Relaxed structures: I4/mcm Ni2B(110) on P63/mmc Co(10-10)

2 cells of Ni2B(110) on 3 of Co(10-10), with [1-1-1] along [0001]; the film is strained by +3.6% and −2.1% in the plane and −0.3% along its normal. The learned potential PET-MAD placed the film on the substrate, for up to three pairs of terminations. DFT then relaxed up to 6 Å on each side of the interface, with the rest of the substrate held and the rest of the film rigid, and the same atoms of each slab alone.

The interface (16 B, 36 Co and 32 Ni atoms), relaxed in r2SCAN+rVV10:
84
Lattice="0 4.0027 0 -7.3988 0 0 0 0 38.4" pbc="T T F"
Co -6.166 3.002 6.625
Co -3.699 3.002 6.625
Co -1.233 3.002 6.625
Co -4.933 1.001 7.337
Co -2.466 1.001 7.337
Co 0 1.001 7.337
Co -4.933 3.002 8.761
Co -2.466 3.002 8.761
Co 0 3.002 8.761
Co -6.166 1.001 9.473
Co -3.699 1.001 9.473
Co -1.233 1.001 9.473
Co -6.166 3.002 10.897
Co -3.699 3.002 10.897
Co -1.233 3.002 10.897
Co -4.933 1.001 11.609
Co -2.466 1.001 11.609
Co 0 1.001 11.609
Co -7.377 3.003 13.003
Co -4.93 3.003 13.012
Co -2.483 3.003 13.002
Co -6.165 0.997 13.747
Co -3.697 0.996 13.748
Co -1.232 1 13.726
Co -1.229 3.004 15.056
Co -6.124 3.007 15.159
Co -3.732 3.007 15.16
Co -4.928 0.997 15.891
Co -2.443 0.99 15.89
Co -0.013 0.991 15.887
Co -2.427 2.984 17.119
Co -0.032 2.986 17.115
Co -4.927 3.015 17.467
Co -6.138 0.996 18.012
Co -3.707 0.994 18.018
Co -1.221 0.934 18.159
Ni -6.858 2.971 19.341
Ni -2.986 2.96 19.349
B -4.932 2.112 19.569
B -6.952 0.939 19.888
B -2.858 0.929 19.87
B -1.217 3.906 19.998
Ni -4.913 0.147 20.177
Ni -1.215 1.915 20.525
Ni -6.106 1.96 21.509
Ni -3.734 1.969 21.5
Ni -7.387 3.947 21.65
Ni -2.419 3.96 21.66
Ni -4.912 3.952 22.647
Ni -1.216 1.973 22.825
B -6.718 0.984 23.288
B -4.916 1.952 23.269
B -3.121 2.925 23.292
B -1.195 3.969 23.354
Ni -3.102 0.946 23.86
Ni -6.716 2.967 23.87
Ni -5.557 0.96 25.038
Ni -0.567 0.959 25.037
Ni -4.266 2.961 25.037
Ni -1.857 2.961 25.038
Ni -3.063 0.96 26.209
Ni -6.763 2.961 26.209
B -6.761 0.96 26.788
B -4.912 1.96 26.758
B -3.062 2.961 26.788
B -1.212 3.961 26.758
Ni -1.214 1.96 27.336
Ni -4.913 3.961 27.336
Ni -6.119 1.964 28.508
Ni -3.701 1.959 28.509
Ni -2.42 3.965 28.508
Ni -0.002 3.96 28.509
Ni -1.212 1.962 29.64
Ni -4.911 3.964 29.64
B -6.761 0.959 30.231
B -4.912 1.962 30.241
B -3.062 2.961 30.231
B -1.213 3.963 30.241
Ni -3.06 0.958 30.897
Ni -6.76 2.959 30.897
Ni -5.551 0.96 31.828
Ni -0.572 0.958 31.828
Ni -4.271 2.96 31.828
Ni -1.851 2.962 31.828

The strained slab of I4/mcm Ni2B(110) alone (16 B and 32 Ni atoms), relaxed in r2SCAN+rVV10:
48
Lattice="0 4.0027 0 -7.3988 0 0 0 0 25.6" pbc="T T F"
Ni -6.585 3.08 6.625
Ni -3.218 3.072 6.626
Ni -4.891 0.988 6.93
B -2.814 1.019 6.93
B -1.207 0.017 6.999
B -6.986 1.013 6.962
Ni -1.204 2.028 7.466
B -4.901 3.087 7.612
Ni -6.162 1.956 8.755
Ni -3.67 1.985 8.779
Ni -2.384 3.987 8.764
Ni -0.03 3.981 8.769
Ni -4.912 3.942 9.669
Ni -1.214 1.969 9.902
B -6.739 0.964 10.448
B -4.918 1.932 10.442
B -3.067 2.958 10.45
B -1.214 3.97 10.475
Ni -3.106 0.94 11.007
Ni -6.712 2.976 11.008
Ni -5.551 0.957 12.174
Ni -0.561 0.956 12.173
Ni -4.26 2.957 12.173
Ni -1.852 2.958 12.174
Ni -3.057 0.957 13.345
Ni -6.757 2.958 13.345
B -6.755 0.957 13.924
B -4.906 1.956 13.894
B -3.056 2.958 13.924
B -1.206 3.958 13.894
Ni -1.208 1.956 14.472
Ni -4.907 3.958 14.472
Ni -6.114 1.961 15.644
Ni -3.695 1.956 15.645
Ni -7.395 3.957 15.645
Ni -2.414 3.962 15.644
Ni -1.206 1.959 16.776
Ni -4.905 3.96 16.776
B -6.756 0.956 17.367
B -4.906 1.958 17.378
B -3.056 2.957 17.367
B -1.207 3.96 17.378
Ni -3.054 0.955 18.033
Ni -6.754 2.956 18.033
Ni -5.545 0.957 18.964
Ni -0.566 0.955 18.964
Ni -4.265 2.957 18.964
Ni -1.845 2.958 18.964

The interface (16 B, 36 Co and 32 Ni atoms), relaxed in r2SCAN+rVV10:
84
Lattice="0 4.0027 0 -7.3988 0 0 0 0 40.32" pbc="T T F"
Co -6.166 3.002 7.361
Co -3.699 3.002 7.361
Co -1.233 3.002 7.361
Co -4.933 1.001 8.073
Co -2.466 1.001 8.073
Co 0 1.001 8.073
Co -4.933 3.002 9.497
Co -2.466 3.002 9.497
Co 0 3.002 9.497
Co -6.166 1.001 10.209
Co -3.699 1.001 10.209
Co -1.233 1.001 10.209
Co -6.166 3.002 11.633
Co -3.699 3.002 11.633
Co -1.233 3.002 11.633
Co -4.933 1.001 12.344
Co -2.466 1.001 12.344
Co 0 1.001 12.344
Co -4.932 3.002 13.774
Co -2.464 3.002 13.779
Co -0.002 3.002 13.779
Co -6.162 1.001 14.466
Co -3.703 1 14.466
Co -1.233 1 14.478
Co -6.168 3.001 15.923
Co -3.696 3.002 15.923
Co -1.233 3.002 15.944
Co -7.375 0.998 16.58
Co -4.932 1 16.594
Co -2.489 1.003 16.581
Co -7.385 3.002 18.096
Co -4.932 3.001 18.05
Co -2.478 3.001 18.096
Co -1.232 1.001 18.587
Co -6.101 0.994 18.722
Co -3.763 1.004 18.722
Ni -6.149 2.983 20.314
Ni -3.712 3.011 20.314
Ni -2.415 1.018 20.579
Ni -0.048 0.973 20.58
Ni -4.93 0.996 21.27
Ni -1.231 2.996 21.495
B -4.93 2.997 22.037
B -6.706 2.049 22.093
B -3.151 3.943 22.094
B -1.233 0.994 22.219
Ni -6.719 0.005 22.669
Ni -3.141 1.984 22.669
Ni -5.558 1.989 23.813
Ni -0.575 2.007 23.838
Ni -4.3 4.002 23.814
Ni -1.884 3.983 23.839
Ni -3.083 1.996 25.009
Ni -6.777 3.995 25.009
B -1.229 0.993 25.542
B -4.929 2.995 25.542
B -6.778 1.995 25.572
B -3.079 3.996 25.572
Ni -4.93 0.993 26.12
Ni -1.231 2.995 26.12
Ni -2.434 0.994 27.292
Ni -0.025 0.994 27.293
Ni -6.133 2.995 27.292
Ni -3.724 2.996 27.293
Ni -4.93 0.995 28.465
Ni -1.23 2.996 28.465
B -1.23 0.995 29.034
B -6.781 1.994 29.006
B -4.929 2.997 29.034
B -3.082 3.996 29.006
Ni -3.081 1.995 29.597
Ni -6.78 3.996 29.597
Ni -5.576 1.993 30.732
Ni -0.587 1.995 30.738
Ni -4.286 3.997 30.738
Ni -1.877 3.994 30.732
Ni -3.087 1.999 31.988
Ni -6.786 4 31.988
B -1.243 0.993 32.443
B -4.942 2.994 32.443
B -6.771 2 32.481
B -3.072 4.001 32.481
Ni -4.932 0.991 32.955
Ni -1.233 2.992 32.955

The strained slab of I4/mcm Ni2B(110) alone (16 B and 32 Ni atoms), relaxed in r2SCAN+rVV10:
48
Lattice="0 4.0027 0 -7.3988 0 0 0 0 25.6" pbc="T T F"
Ni -2.431 0.983 6.573
Ni -0.027 1.004 6.574
Ni -6.13 2.985 6.573
Ni -3.726 3.005 6.574
Ni -4.928 0.993 7.505
Ni -1.228 2.995 7.505
B -1.229 0.993 8.185
B -6.777 1.994 8.163
B -4.928 2.995 8.185
B -3.078 3.996 8.163
Ni -3.078 1.994 8.758
Ni -6.778 3.996 8.758
Ni -4.287 0.001 9.893
Ni -5.568 1.986 9.892
Ni -0.588 2.002 9.893
Ni -1.869 3.988 9.892
Ni -3.079 1.994 11.086
Ni -6.778 3.995 11.086
B -1.228 0.993 11.61
B -6.777 1.995 11.639
B -4.927 2.994 11.61
B -3.077 3.996 11.639
Ni -4.929 0.993 12.188
Ni -1.229 2.994 12.188
Ni -2.432 0.994 13.36
Ni -0.023 0.994 13.36
Ni -6.132 2.995 13.36
Ni -3.723 2.995 13.36
Ni -4.929 0.994 14.532
Ni -1.229 2.996 14.532
B -1.228 0.995 15.102
B -6.78 1.994 15.074
B -4.928 2.996 15.102
B -3.08 3.995 15.074
Ni -3.079 1.994 15.665
Ni -6.779 3.996 15.665
Ni -5.575 1.992 16.8
Ni -0.586 1.995 16.806
Ni -4.285 3.996 16.806
Ni -1.876 3.994 16.8
Ni -3.086 1.998 18.055
Ni -6.785 4 18.055
B -1.241 0.993 18.51
B -6.77 2 18.549
B -4.941 2.994 18.51
B -3.07 4.001 18.549
Ni -4.931 0.99 19.023
Ni -1.232 2.992 19.023
